Relaxed structures from a DFT study of interstitial Ti in InAl7N8 (Cm)

They can include metastable forms and reference structures, such as a clean host or a free molecule. Learned potentials proposed many of the starting structures, and made any amorphous part.

A periodic cell (Al56In8N64Ti, charge +3, atomic moments summing to 0.8 μB), relaxed in r2SCAN:
129
Lattice="-10.1702 -6.3149 -0.003 10.1702 -6.3149 0.003 0.0301 -6.3149 10.9582" pbc="T T T"
N -2.934 -9.472 0.008
Al -0.009 -9.472 0.031
N 1.951 -9.472 0.022
Al -5.058 -6.297 0.006
N -3.125 -6.319 0.02
Al 5.113 -6.332 0.009
N 7.045 -6.311 0.022
N 2.178 -3.157 0.096
Al -7.429 -7.744 0.929
Al 2.741 -4.886 0.932
Al -2.515 -11.036 0.96
N -0.634 -10.954 1.016
Al 2.575 -11.023 0.952
N -0.634 -7.99 1.016
Al -2.515 -7.908 0.959
Al 2.576 -7.922 0.952
N -5.622 -7.756 1.014
N 4.476 -7.788 1.01
Al 7.553 -7.811 1.02
N 4.548 -4.873 1.017
N -5.695 -4.841 1.007
Al -2.617 -4.819 1.017
N -0.674 -4.601 1.069
N -0.674 -1.714 1.068
Ti 0.9 -3.157 1.47
N -8.33 -7.944 2.695
N 1.84 -4.686 2.698
Al -5.05 -11.066 2.77
N -3.158 -11.058 2.769
Al 5.06 -11.074 2.777
Al 0.006 -11 2.757
N 1.921 -11.035 2.756
Al -5.05 -7.878 2.77
N -3.158 -7.887 2.769
Al 0.006 -7.946 2.757
N 1.921 -7.91 2.756
Al 5.061 -7.871 2.777
N 6.996 -7.86 2.804
N -3.175 -4.769 2.8
Al -0.153 -14.071 2.893
Al -0.152 -4.875 2.893
N -0.697 -9.473 3.531
N -5.815 -6.336 3.51
N 4.356 -6.294 3.513
N -0.677 -3.158 3.487
Al -2.53 -12.583 3.697
Al 2.479 -12.612 3.663
N -0.609 -12.54 3.727
Al -7.537 -9.473 3.698
N -5.654 -9.472 3.651
Al -2.576 -9.473 3.665
Al 2.597 -9.472 3.668
N 4.519 -9.472 3.671
Al 7.55 -9.473 3.68
Al -2.529 -6.361 3.696
N -0.609 -6.405 3.727
Al 2.478 -6.333 3.663
In 0.009 -15.787 5.505
N -2.982 -12.635 5.498
N 1.929 -12.631 5.498
In 5.08 -12.627 5.483
N -8.057 -9.472 5.475
Al -5.093 -9.472 5.519
N -3.148 -9.472 5.503
In 0.015 -9.472 5.488
N 2.125 -9.473 5.489
Al 5.074 -9.472 5.528
N 7.037 -9.473 5.512
N -2.982 -6.31 5.497
N 1.929 -6.314 5.499
In 5.08 -6.318 5.483
Al -0.012 -12.608 5.563
Al -0.012 -6.338 5.563
Al -2.531 -14.205 6.444
Al 2.55 -14.209 6.433
Al -7.62 -11.051 6.43
Al -2.537 -11.061 6.417
Al 7.639 -11.054 6.446
Al 2.559 -11.042 6.44
Al -2.538 -7.883 6.417
Al 2.559 -7.903 6.44
N -0.65 -14.09 6.498
N -0.662 -11.155 6.505
N -5.752 -10.935 6.475
N 4.434 -10.936 6.499
N -5.752 -8.009 6.476
N 4.434 -8.008 6.5
N -0.662 -7.79 6.506
N -0.65 -4.855 6.498
N -3.151 -14.23 8.248
Al 0.011 -14.191 8.243
N 1.926 -14.19 8.238
Al 5.061 -14.207 8.213
N -8.244 -11.07 8.235
Al -5.11 -11.053 8.21
N -3.206 -11.068 8.21
Al -0.002 -11.07 8.23
Al 10.18 -11.069 8.246
Al 5.109 -11.032 8.232
N -3.207 -7.877 8.21
Al -0.002 -7.876 8.231
Al 5.109 -7.912 8.232
N 1.912 -11.056 8.263
N 7.019 -11.03 8.251
N 1.912 -7.889 8.263
Al -2.61 -9.473 8.948
N -0.684 -12.618 9.02
N -5.757 -9.472 8.991
N -0.684 -9.473 9.043
N 4.418 -9.472 9
N -0.684 -6.327 9.021
Al -2.458 -15.787 9.132
N -0.54 -15.787 9.146
Al 2.507 -15.788 9.124
Al -7.552 -12.625 9.111
N -5.637 -12.636 9.141
Al -2.573 -12.638 9.116
Al 2.618 -12.634 9.113
N 4.533 -12.623 9.144
Al 7.598 -12.622 9.119
Al 2.547 -9.473 9.111
Al -0.927 -9.473 10.839
In -5.006 -15.787 10.936
In -5.037 -9.472 10.932
N -2.828 -9.472 10.943
N 2.179 -12.662 10.955
In -10.098 -12.637 10.952
N -7.991 -12.598 10.952
In 0.072 -12.623 10.955

A periodic cell (Al56In8N64Ti, charge +4), relaxed in r2SCAN:
129
Lattice="-10.1702 -6.3149 -0.003 10.1702 -6.3149 0.003 0.0301 -6.3149 10.9582" pbc="T T T"
N -2.932 -9.496 0.002
Al 0.003 -9.466 0.004
N 1.944 -9.451 0.01
N 2.166 -6.317 0.004
Al 5.088 -6.318 0.029
N 7.053 -6.307 0.027
N 1.975 -3.163 0.016
N -3.069 -6.271 0.142
Al 2.421 -10.993 0.908
Al -2.41 -7.994 0.913
Al 7.668 -7.864 0.95
Al -2.302 -4.58 0.88
Al -2.487 -11.071 0.953
N -0.558 -10.945 1.017
Al -7.681 -7.983 1.007
N -0.594 -8.008 1.013
Al 2.586 -7.875 0.952
N 4.462 -7.809 1.012
N -5.741 -4.912 1.04
Al 2.579 -4.752 0.957
N 4.459 -4.841 1.014
N -0.508 -4.609 0.997
N -0.604 -1.693 1.003
N -5.73 -7.762 1.062
Ti -4.131 -6.125 1.719
N 1.908 -7.866 2.749
N -3.266 -7.782 2.701
N -3.113 -4.825 2.667
N -3.146 -11.061 2.752
Al 0.013 -11.022 2.781
N 2.093 -11.012 2.797
N -8.268 -7.959 2.785
Al 0.025 -7.891 2.755
Al 5.099 -7.87 2.754
N 7.016 -7.889 2.755
Al 5.104 -4.805 2.751
Al 0.042 -4.719 2.766
N 1.933 -4.73 2.764
Al -0.026 -1.621 2.765
Al 4.198 -10.97 2.877
Al -5.255 -8.064 2.856
N -0.701 -9.449 3.508
N -5.798 -6.376 3.487
N 4.395 -6.332 3.521
N -0.724 -3.183 3.514
Al 2.406 -12.732 3.723
Al -2.472 -12.632 3.659
N -0.521 -12.623 3.662
N -5.684 -9.58 3.717
Al -7.607 -9.539 3.695
Al -2.591 -9.497 3.667
Al 7.568 -9.465 3.664
N 4.427 -9.391 3.716
N -0.533 -6.316 3.671
Al 2.516 -6.296 3.663
Al 2.508 -9.299 3.757
Al -2.383 -6.316 3.757
N -2.951 -12.631 5.476
Al -0.023 -12.635 5.543
N 1.936 -12.637 5.527
In 5.106 -12.625 5.495
N -8.057 -9.466 5.494
N -3.142 -9.465 5.493
In -0.033 -9.472 5.508
N 2.073 -9.468 5.525
Al 5.072 -9.467 5.538
N 7.009 -9.481 5.49
In 10.174 -9.467 5.486
N -2.968 -6.309 5.491
Al 0.022 -6.31 5.538
N 1.958 -6.313 5.507
In 5.105 -6.321 5.481
Al -5.089 -9.493 5.555
Al -2.532 -14.204 6.433
Al -2.531 -11.064 6.44
Al -7.609 -11.037 6.419
Al 7.645 -11.043 6.44
Al -2.531 -7.888 6.443
Al 2.554 -7.897 6.436
Al 2.56 -14.217 6.456
N -0.659 -14.1 6.5
N -0.658 -11.172 6.508
Al 2.546 -11.048 6.452
N -5.734 -10.948 6.496
N 4.426 -10.938 6.486
N -5.728 -8.009 6.49
N 4.428 -8.01 6.489
N -0.665 -7.765 6.484
N -0.657 -4.847 6.478
Al 0.009 -14.187 8.233
Al 0.013 -11.075 8.241
N -8.282 -11.033 8.213
Al -5.086 -11.028 8.223
Al 5.097 -11.037 8.234
N 7.012 -11.029 8.239
Al 10.153 -11.045 8.215
Al -5.07 -7.912 8.24
N -3.157 -7.91 8.24
Al -0.017 -7.892 8.215
N 1.887 -7.906 8.219
Al 5.085 -7.924 8.214
N -3.178 -14.215 8.259
N 1.925 -14.183 8.25
N 1.925 -11.078 8.252
N -3.177 -11.038 8.262
Al -7.675 -12.629 8.949
N -5.749 -12.637 9.028
N -0.703 -12.632 9.018
N -5.77 -9.485 9.024
N 4.402 -9.467 9.01
N -0.669 -6.31 8.989
Al -2.471 -15.79 9.111
N -0.557 -15.78 9.144
Al 2.512 -15.771 9.109
Al -2.578 -12.626 9.112
Al 2.636 -12.63 9.128
N 4.553 -12.631 9.144
Al 7.596 -12.626 9.123
Al -2.461 -9.461 9.105
N -0.547 -9.477 9.141
Al 2.516 -9.484 9.113
Al -5.934 -12.68 10.823
In -5.012 -15.794 10.94
N -7.889 -12.648 10.927
In 0.106 -12.641 10.928
N -2.898 -9.434 10.946
In 0.048 -6.331 10.92
In -4.997 -9.488 10.954
Al 0.078 -9.456 10.955

A periodic cell (Al28In4N32Ti, charge +4), relaxed in r2SCAN:
65
Lattice="-5.0701 6.3149 5.4776 5.0701 6.3149 -5.4776 -5.1002 6.3149 -5.4806" pbc="T T T"
Al 0.173 11.156 -8.154
N -0.47 9.456 -7.483
Al -2.497 12.615 -7.305
N -0.589 12.606 -7.292
Al -2.615 15.773 -7.333
Al -3.529 9.454 -7.099
In -5.077 6.307 -5.472
N -2.981 6.311 -5.474
Al -0.079 6.352 -5.463
N 1.868 6.398 -5.515
N 2.166 9.457 -5.483
In -5.076 12.607 -5.473
N -2.981 12.601 -5.476
Al -0.079 12.562 -5.463
Al -5.039 15.773 -5.536
N -3.149 15.772 -5.462
In 0.032 9.457 -5.441
N -3.3 9.457 -5.309
Al -5.256 9.458 -5.249
Al -2.502 14.185 -4.572
N -0.692 7.793 -4.466
Al -2.566 7.886 -4.487
Al 2.524 7.887 -4.507
Al -2.567 11.027 -4.487
N -0.692 11.121 -4.466
N -5.789 7.922 -4.408
N -5.79 10.993 -4.409
N -5.828 14.348 -4.394
N -5.825 17.196 -4.392
Ti -6.71 15.775 -3.367
N 1.924 4.65 -2.752
Al -0.08 4.811 -2.772
N -3.056 4.712 -2.746
N 1.893 7.843 -2.715
Al -5.093 7.895 -2.688
N -3.182 7.892 -2.673
Al -0.008 7.875 -2.73
Al -5.094 11.02 -2.689
N -3.183 11.022 -2.673
Al -0.01 11.04 -2.729
Al -4.899 14.072 -2.679
N -3.058 14.203 -2.747
N -5.804 9.458 -1.968
N -0.687 6.328 -1.935
N -0.688 12.589 -1.935
Al -2.454 3.142 -1.824
N -0.417 3.143 -1.781
Al -2.558 6.312 -1.844
Al -2.486 9.457 -1.828
N -0.575 9.457 -1.812
Al -7.567 12.612 -1.826
N -5.66 12.624 -1.814
Al -2.559 12.603 -1.845
N -3.201 6.205 -0.036
In -5.087 9.455 -0.035
N -2.935 9.458 0.068
Al -2.723 7.719 0.807
Al -2.733 11.197 0.807
Al -7.571 11.042 0.906
Al -2.547 4.713 0.969
N -5.698 7.751 0.97
N -5.694 11.162 0.97
Al -5.147 7.789 2.704
N -3.145 7.945 2.725
N -3.179 4.758 2.761

A periodic cell (Al28In4N32Ti, atomic moments summing to 1.6 μB), relaxed in r2SCAN:
65
Lattice="-5.0701 6.3149 5.4776 5.0701 6.3149 -5.4776 -5.1002 6.3149 -5.4806" pbc="T T T"
Al -0.056 11.097 -8.259
N -0.698 9.493 -7.509
Al -2.584 9.471 -7.347
Al -2.494 12.615 -7.256
N -0.588 12.637 -7.268
Al -2.612 15.8 -7.25
Ti 3.493 7.835 -6.363
In 0.009 9.458 -5.553
Al -0.038 6.312 -5.455
N 1.919 6.342 -5.472
N -3.089 9.459 -5.482
N 2.122 9.451 -5.505
In -5.058 12.612 -5.49
Al -5.091 15.821 -5.455
Al -5.02 9.409 -5.434
N -2.947 12.619 -5.435
N -3.134 15.793 -5.416
N -0.595 7.797 -4.455
Al -2.475 7.892 -4.534
N -5.734 10.912 -4.509
Al -2.502 11.025 -4.547
N -0.626 11.119 -4.519
Al -2.482 14.2 -4.505
N -5.706 14.33 -4.506
N -5.69 17.342 -4.543
Al 2.396 7.919 -4.289
N -5.92 8.067 -4.313
N -3.226 4.83 -2.789
N -3.262 10.89 -2.797
Al -5.142 10.97 -2.762
Al -0.029 11.034 -2.761
Al -5.069 14.242 -2.77
Al 0.02 4.771 -2.729
N 1.944 4.77 -2.728
Al -5.123 7.92 -2.69
N -3.185 7.906 -2.741
Al -0.046 7.876 -2.679
N -3.152 14.25 -2.696
N 1.833 7.868 -2.553
N -0.917 12.502 -2.15
N -0.72 6.31 -1.957
Al -2.778 12.441 -1.974
N -0.633 3.236 -1.875
Al -2.576 3.362 -1.94
N -5.808 9.474 -1.895
Al -7.512 12.627 -1.866
N -5.583 12.624 -1.871
Al -2.598 6.345 -1.835
Al -2.49 9.444 -1.84
N -0.58 9.466 -1.822
In -9.927 12.715 -0.082
Al -5.07 6.305 0.044
N -3.12 6.31 0.014
In -5.008 9.466 0.026
N -2.903 9.49 -0.006
N -7.823 12.607 -0.014
Al -2.503 4.717 0.933
Al -2.479 7.899 0.919
Al -7.537 11.049 0.936
Al -2.469 11.098 0.914
N -5.674 7.776 1.02
N -5.67 11.158 1.015
N -3.088 7.865 2.72
N -3.156 4.748 2.759
Al -4.992 7.804 2.781

A periodic cell (Al28In4N32Ti, atomic moments summing to 1.6 μB), relaxed in r2SCAN:
65
Lattice="-5.0701 6.3149 5.4776 5.0701 6.3149 -5.4776 -5.1002 6.3149 -5.4806" pbc="T T T"
Al -0.071 10.991 -8.194
Al -2.697 9.49 -7.357
N -0.786 9.457 -7.415
Al 2.468 9.454 -7.346
Al -2.595 12.548 -7.263
Al -2.623 15.782 -7.265
N -0.706 12.485 -7.217
N -3.448 9.645 -5.69
In -5.067 6.34 -5.46
In -0.029 9.451 -5.462
N 2.118 9.464 -5.467
Al -0.007 6.3 -5.421
N 1.932 6.327 -5.444
N -2.966 6.362 -5.408
In -5.074 12.584 -5.45
N -2.979 12.61 -5.429
Al -0.033 12.603 -5.415
Al -5.112 15.775 -5.413
N -3.164 15.786 -5.428
Al 2.518 7.882 -4.496
Al -2.48 10.985 -4.515
Al -2.562 14.194 -4.519
N -5.761 14.296 -4.462
N -5.75 17.259 -4.467
N -0.559 7.735 -4.416
Al -2.414 7.894 -4.373
N -5.76 8.026 -4.436
N -5.782 10.91 -4.411
N -0.615 11.157 -4.431
Ti -4.112 9.424 -3.67
Al -0.05 4.749 -2.766
N 1.854 4.753 -2.791
N -3.237 4.699 -2.708
Al 0.024 7.853 -2.666
N 1.935 7.854 -2.665
Al -0.005 11.058 -2.682
Al -5.141 14.239 -2.717
N -3.238 14.214 -2.717
Al -5.284 7.7 -2.586
N -3.321 11.138 -2.626
Al -5.256 11.206 -2.598
N -3.357 7.745 -2.544
N -0.726 3.141 -1.972
N -5.785 9.459 -1.974
N -0.735 6.289 -1.933
Al -2.423 9.445 -1.887
N -0.727 12.627 -1.942
Al -2.634 6.247 -1.766
N -0.517 9.455 -1.777
Al -2.624 12.649 -1.811
Al -7.652 12.696 -1.773
N -5.756 12.732 -1.741
Al -0.266 3.189 -0.195
In -5.025 9.457 -0.012
N -2.922 9.462 -0.024
N -3.159 6.272 0.072
Al -2.536 7.881 0.937
Al -2.524 11.047 0.917
Al -2.567 4.725 1.007
N -5.753 7.77 0.976
Al -7.631 11.057 0.966
N -5.754 11.146 0.974
Al -5.124 7.856 2.713
N -3.218 7.88 2.731
N -3.159 4.763 2.828

A periodic cell (Al28In4N32Ti, charge +1, atomic moments summing to 2.2 μB), relaxed in r2SCAN:
65
Lattice="-5.0701 6.3149 5.4776 5.0701 6.3149 -5.4776 -5.1002 6.3149 -5.4806" pbc="T T T"
Al 0.043 11.033 -8.178
N -0.673 9.462 -7.437
Al -2.56 9.432 -7.289
Al -2.397 12.629 -7.267
N -0.504 12.629 -7.275
In 0.059 9.466 -5.478
N 2.158 9.471 -5.462
In -5.007 12.629 -5.485
N -2.904 12.629 -5.465
Al -5.044 9.446 -5.42
N -3.098 9.446 -5.442
Al -5.044 15.812 -5.42
N -3.098 15.812 -5.441
Al -2.489 7.891 -4.507
Al 2.66 7.927 -4.532
N -5.702 10.928 -4.507
Al -2.487 11.043 -4.535
N -0.612 11.156 -4.47
Al -2.487 14.215 -4.535
N -5.701 14.33 -4.507
N -0.588 7.763 -4.44
N -5.658 7.989 -4.443
N -5.659 17.27 -4.443
Ti 0.989 6.315 -3.644
Al -5.057 11.019 -2.774
Al -5.057 14.239 -2.774
N -3.104 4.712 -2.696
Al -5.027 7.91 -2.7
N -3.103 7.917 -2.695
N -3.156 11.04 -2.747
Al 0.028 11.099 -2.731
N -3.156 14.219 -2.747
Al -0.092 4.55 -2.599
N 1.894 4.658 -2.643
N 1.895 7.971 -2.644
Al -0.095 8.077 -2.599
N -0.62 6.314 -1.986
N -5.742 9.481 -1.96
N -5.691 12.629 -1.958
N -0.674 12.629 -1.957
Al -7.59 12.629 -1.882
Al -2.567 12.629 -1.869
N -0.595 3.036 -1.75
Al -2.501 3.108 -1.81
Al -2.538 6.314 -1.815
Al -7.63 9.512 -1.811
Al -2.5 9.521 -1.81
N -0.595 9.592 -1.75
Al -5.248 12.628 -0.188
N -3.163 12.627 -0.093
N -3.082 6.315 0.026
In -5.011 9.477 -0.001
N -2.913 9.472 0.015
In -10.084 12.629 -0.019
N -7.944 12.63 -0.009
Al -5.031 6.314 0.051
Al -2.479 4.734 0.946
Al -2.479 7.895 0.947
Al -2.412 11.018 0.944
N -5.682 7.787 1.008
Al -7.558 11.053 0.971
N -5.657 11.181 1.039
Al -5.042 7.844 2.747
N -3.137 4.755 2.751
N -3.137 7.874 2.751

A periodic cell (Al28In4N32Ti, charge +1, atomic moments summing to 2.3 μB), relaxed in r2SCAN:
65
Lattice="-5.0701 6.3149 5.4776 5.0701 6.3149 -5.4776 -5.1002 6.3149 -5.4806" pbc="T T T"
Al -0.071 10.968 -8.194
N -0.751 9.439 -7.387
Al -2.473 12.609 -7.31
N -0.545 12.601 -7.29
Al -2.6 15.766 -7.305
Al -2.625 9.467 -7.227
In 0.02 9.452 -5.45
N 2.125 9.455 -5.451
In -4.964 12.559 -5.452
N -2.893 12.62 -5.475
N -3.128 15.751 -5.45
N -2.968 6.283 -5.409
Al -0.021 6.283 -5.413
N 1.928 6.29 -5.431
Al -5.113 9.448 -5.413
N -3.157 9.466 -5.392
Al -0.022 12.617 -5.425
Al -5.04 15.78 -5.396
N -0.644 7.756 -4.45
Al -2.517 7.872 -4.489
Al 2.564 7.873 -4.518
N -5.751 10.924 -4.459
Al -2.503 11.05 -4.526
N -0.636 11.153 -4.452
Al -2.509 14.191 -4.5
N -5.75 17.225 -4.457
N -5.731 7.977 -4.448
N -5.815 14.296 -4.375
N -3.241 4.58 -2.754
N -3.245 11.132 -2.764
Al -0.01 4.698 -2.714
N 1.912 4.728 -2.688
Al 0.055 7.829 -2.738
N 1.941 7.85 -2.708
Al -5.081 7.894 -2.713
N -3.148 7.9 -2.663
Al -5.147 11.049 -2.716
Al 0.001 11.077 -2.711
Al -5.109 14.202 -2.674
N -3.19 14.207 -2.706
N -0.781 6.212 -1.994
N -5.779 9.456 -1.96
Al -2.734 6.105 -1.917
Al -2.595 9.672 -1.916
N -0.733 12.608 -1.928
Al -2.497 3.104 -1.801
N -0.586 3.133 -1.782
N -0.62 9.526 -1.843
Al -7.583 12.593 -1.751
N -5.676 12.614 -1.772
Al -2.611 12.648 -1.802
Ti -1.616 7.86 -0.876
N -3.132 6.317 0.041
In -5.067 9.444 -0.005
N -2.943 9.438 0.019
In -10.148 12.601 0.014
Al -2.517 4.725 0.968
N -5.699 7.766 1.047
Al -7.594 11.004 0.954
Al -2.519 11.029 0.973
N -5.721 11.118 1.022
Al -2.64 7.888 1.211
N -3.153 4.745 2.788
Al -5.125 7.857 2.819
N -3.228 7.852 2.929

A periodic cell (Al28In4N32Ti, charge +4), relaxed in HSE06:
65
Lattice="-5.0701 6.3149 5.4776 5.0701 6.3149 -5.4776 -5.1002 6.3149 -5.4806" pbc="T T T"
Al -0.252 11.183 -8.046
N -0.678 9.471 -7.446
Al -2.615 9.471 -7.263
Al -2.552 12.689 -7.265
Al -2.607 15.786 -7.303
N -0.631 12.723 -7.213
N -2.984 6.317 -5.458
In -5.079 12.647 -5.465
N -2.984 12.626 -5.458
Al 0.026 6.327 -5.406
N 1.952 6.336 -5.447
Al -5.098 9.471 -5.4
N -3.152 9.471 -5.438
In 0.015 9.471 -5.444
N 2.111 9.471 -5.444
N -3.001 15.787 -5.317
N -0.666 7.773 -4.481
Al -2.541 7.898 -4.541
Al 2.551 7.911 -4.489
N -5.75 7.98 -4.46
N -5.75 10.963 -4.46
Al -2.541 11.045 -4.541
N -0.666 11.169 -4.481
Al -2.33 14.051 -4.536
N -5.705 14.386 -4.409
N -5.704 17.185 -4.409
Ti -4.114 15.786 -3.863
N -3.264 4.634 -2.791
N -3.264 14.307 -2.79
Al 0.041 4.756 -2.658
N 1.96 4.771 -2.663
Al -5.12 7.926 -2.727
N -3.221 7.867 -2.744
Al -0.039 7.868 -2.736
N 1.876 7.899 -2.68
Al -5.12 11.017 -2.727
N -3.221 11.075 -2.744
Al -0.039 11.074 -2.736
Al -5.321 14.074 -2.57
Al -2.617 9.471 -2.004
N -0.729 6.305 -1.938
N -5.783 9.471 -1.927
N -0.7 9.471 -1.931
N -0.728 12.637 -1.938
N -0.538 3.156 -1.789
Al -2.604 6.336 -1.812
Al -7.622 12.569 -1.787
Al -2.604 12.606 -1.811
Al -2.407 3.156 -1.714
N -5.701 12.535 -1.736
Al -0.916 9.471 -0.136
N -3.118 6.292 0.03
In -5.013 9.471 -0.014
N -2.826 9.471 -0.013
In -10.149 12.61 0.012
Al -5.044 6.3 0.072
Al -7.399 11.207 0.941
Al -2.519 4.717 0.989
N -5.582 7.789 1.049
Al -2.595 7.821 1.017
Al -2.594 11.121 1.017
N -5.581 11.154 1.049
N -3.194 4.729 2.798
Al -5.029 7.872 2.819
N -3.11 7.857 2.816

A periodic cell (Al28In4N32Ti, charge +3, net moment 1 μB), relaxed in HSE06:
65
Lattice="-5.0701 6.3149 5.4776 5.0701 6.3149 -5.4776 -5.1002 6.3149 -5.4806" pbc="T T T"
Al -0.177 11.189 -8.059
N -0.668 9.471 -7.461
Al -2.6 9.471 -7.272
Al -2.544 12.682 -7.263
Al -2.589 15.786 -7.288
N -0.628 12.717 -7.215
N -2.977 6.313 -5.452
In 0.017 9.471 -5.457
N 2.112 9.471 -5.45
N -2.977 12.629 -5.452
In -5.075 12.651 -5.463
Al 0.022 6.332 -5.405
N 1.944 6.343 -5.447
Al -5.106 9.471 -5.412
N -3.151 9.471 -5.442
N -2.9 15.786 -5.347
N -0.664 7.781 -4.475
Al -2.54 7.897 -4.538
Al 2.551 7.914 -4.494
N -5.747 7.982 -4.463
N -5.747 10.96 -4.463
Al -2.54 11.045 -4.538
N -0.664 11.161 -4.475
Al -2.335 14.068 -4.513
N -5.761 14.35 -4.408
N -5.761 17.222 -4.408
Ti -4.183 15.786 -3.983
N -3.24 4.676 -2.761
N -3.24 14.266 -2.761
N 1.943 4.77 -2.652
Al -5.114 7.921 -2.729
N -3.217 7.868 -2.742
Al -0.035 7.874 -2.727
N 1.883 7.901 -2.681
Al -5.114 11.021 -2.729
N -3.217 11.074 -2.742
Al -0.035 11.069 -2.727
Al 0.032 4.755 -2.65
Al -5.247 14.068 -2.582
Al -2.629 9.471 -1.995
N -0.722 6.313 -1.932
N -5.763 9.471 -1.941
N -0.709 9.471 -1.914
N -0.722 12.629 -1.932
Al -2.45 3.156 -1.755
N -0.558 3.156 -1.79
Al -2.605 6.317 -1.819
Al -7.615 12.575 -1.785
Al -2.605 12.626 -1.819
N -5.698 12.54 -1.737
Al -0.95 9.471 -0.113
N -3.126 6.284 0.03
In -5.046 9.471 -0.005
N -2.853 9.471 -0.008
In -10.145 12.607 0.015
Al -5.049 6.296 0.072
Al -2.519 4.713 0.983
Al -2.611 7.809 1.025
Al -2.611 11.133 1.025
Al -7.405 11.19 0.964
N -5.576 7.776 1.057
N -5.576 11.166 1.057
N -3.187 4.727 2.797
Al -5.038 7.873 2.828
N -3.127 7.858 2.826

A periodic cell (Al28In4N32Ti, charge +2, net moment 2 μB), relaxed in HSE06:
65
Lattice="-5.0701 6.3149 5.4776 5.0701 6.3149 -5.4776 -5.1002 6.3149 -5.4806" pbc="T T T"
Al -0.13 11.186 -8.102
N -0.636 9.46 -7.489
Al -2.567 9.46 -7.298
Al -2.514 12.67 -7.284
N -0.598 12.706 -7.24
N 1.966 6.338 -5.47
N -3.114 9.46 -5.462
In 0.052 9.46 -5.491
N 2.147 9.46 -5.469
In -5.039 12.648 -5.485
N -2.941 12.621 -5.47
Al 0.046 6.321 -5.428
Al -5.069 9.46 -5.436
N -2.782 15.775 -5.399
Al -2.506 7.879 -4.555
Al -2.506 11.04 -4.555
Al -2.33 14.111 -4.562
N -0.63 7.777 -4.495
Al 2.585 7.902 -4.516
N -5.71 7.972 -4.49
N -5.71 10.949 -4.49
N -0.63 11.143 -4.495
N -5.781 14.3 -4.432
N -5.781 17.249 -4.432
Ti -4.197 15.775 -3.909
N -3.176 4.696 -2.754
Al -5.075 7.909 -2.754
N -3.179 7.859 -2.761
Al -5.075 11.011 -2.754
N -3.179 11.06 -2.761
N -3.176 14.224 -2.754
Al 0.053 4.749 -2.675
N 1.962 4.758 -2.669
Al 0.004 7.869 -2.746
N 1.921 7.89 -2.707
Al 0.004 11.05 -2.746
Al -5.2 14.049 -2.625
N -0.68 6.312 -1.952
N -5.711 9.46 -1.98
Al -2.597 9.46 -1.997
N -0.68 12.607 -1.952
N -0.676 9.46 -1.927
Al -2.418 3.145 -1.779
N -0.525 3.145 -1.809
Al -2.563 6.3 -1.843
Al -7.616 9.46 -1.805
N -5.668 12.529 -1.763
Al -7.584 12.565 -1.807
Al -2.563 12.619 -1.843
Al -0.893 9.46 -0.112
Al -5.025 6.283 0.05
N -3.104 6.267 0.007
In -5.047 9.46 -0.023
N -2.829 9.46 -0.028
In -10.109 12.587 -0.007
N -8.011 12.614 0.007
Al -7.401 11.123 0.916
Al -2.485 4.703 0.961
N -5.551 7.754 1.037
Al -2.592 7.795 0.999
Al -2.592 11.125 0.999
N -5.551 11.166 1.037
N -3.149 4.715 2.77
N -3.108 7.847 2.808
Al -5.017 7.856 2.803

A periodic cell (Al28In4N32Ti, charge +1, net moment 3 μB), relaxed in HSE06:
65
Lattice="-5.0701 6.3149 5.4776 5.0701 6.3149 -5.4776 -5.1002 6.3149 -5.4806" pbc="T T T"
Al -0.11 11.175 -8.108
N -0.648 9.46 -7.483
Al -2.57 9.46 -7.295
Al -2.511 12.669 -7.284
N -0.596 12.702 -7.241
N 1.958 6.343 -5.473
N -3.119 9.46 -5.456
In 0.054 9.46 -5.497
N 2.151 9.46 -5.478
N -2.932 12.627 -5.466
In -5.033 12.675 -5.47
Al 0.043 6.326 -5.429
Al -5.075 9.46 -5.442
N -2.605 15.775 -5.433
Al -2.507 7.876 -4.554
Al -2.507 11.044 -4.553
Al -2.324 14.134 -4.552
N -0.631 7.782 -4.496
Al 2.588 7.899 -4.526
N -5.707 7.967 -4.501
N -5.707 10.952 -4.501
N -0.632 11.138 -4.496
N -5.84 14.27 -4.405
N -5.84 17.28 -4.405
Ti -4.232 15.775 -3.967
Al -5.068 7.898 -2.766
N -3.177 7.854 -2.762
Al -5.068 11.021 -2.765
N -3.177 11.066 -2.762
N -3.166 4.714 -2.745
Al 0.046 4.755 -2.66
N 1.945 4.758 -2.651
Al 0.001 7.877 -2.745
N 1.924 7.891 -2.715
Al 0.001 11.043 -2.745
N -3.166 14.206 -2.745
Al -5.18 14.061 -2.63
N -5.68 9.46 -2.018
Al -2.614 9.46 -1.983
N -0.675 6.325 -1.94
N -0.702 9.46 -1.945
N -0.675 12.595 -1.94
Al -2.439 3.145 -1.808
N -0.539 3.145 -1.81
Al -2.56 6.297 -1.841
Al -7.589 9.46 -1.816
N -5.666 12.534 -1.764
Al -7.581 12.566 -1.806
Al -2.559 12.623 -1.841
Al -0.863 9.46 -0.105
Al -5.027 6.279 0.049
N -3.113 6.262 0.004
In -5.115 9.46 -0.021
N -2.841 9.46 -0.028
In -10.103 12.559 0.007
N -8.002 12.608 0.011
Al -7.394 11.101 0.925
Al -2.482 4.706 0.952
Al -2.621 7.798 1.005
Al -2.621 11.121 1.005
N -5.533 7.733 1.054
N -5.533 11.187 1.055
N -3.147 4.714 2.763
N -3.125 7.846 2.826
Al -5.024 7.85 2.817
